Relaxed crystal structures

HoPdGa (Pnma), relaxed in r2SCAN:
{"group": "Pnma", "cell": {"a": 6.877, "b": 4.438, "c": 7.545}, "sites": [["Ho", "4c", 0.0165, 0.25, 0.2008], ["Pd", "4c", 0.2837, 0.25, 0.9064], ["Ga", "4c", 0.1801, 0.25, 0.5779]]}

LiPd2Ga (I4/mmm), relaxed in r2SCAN:
{"group": "I4/mmm", "cell": {"a": 4.097, "c": 6.448}, "sites": [["Ga", "2a", 0, 0, 0], ["Li", "2b", 0, 0, 0.5], ["Pd", "4d", 0, 0.5, 0.25]]}

LiPd2Ga (P63/mmc), relaxed in r2SCAN:
{"group": "P6_3/mmc", "cell": {"a": 4.268, "c": 8.015}, "sites": [["Ga", "2a", 0, 0, 0], ["Li", "2c", "1/3", "2/3", 0.25], ["Pd", "4f", "1/3", "2/3", 0.578]]}
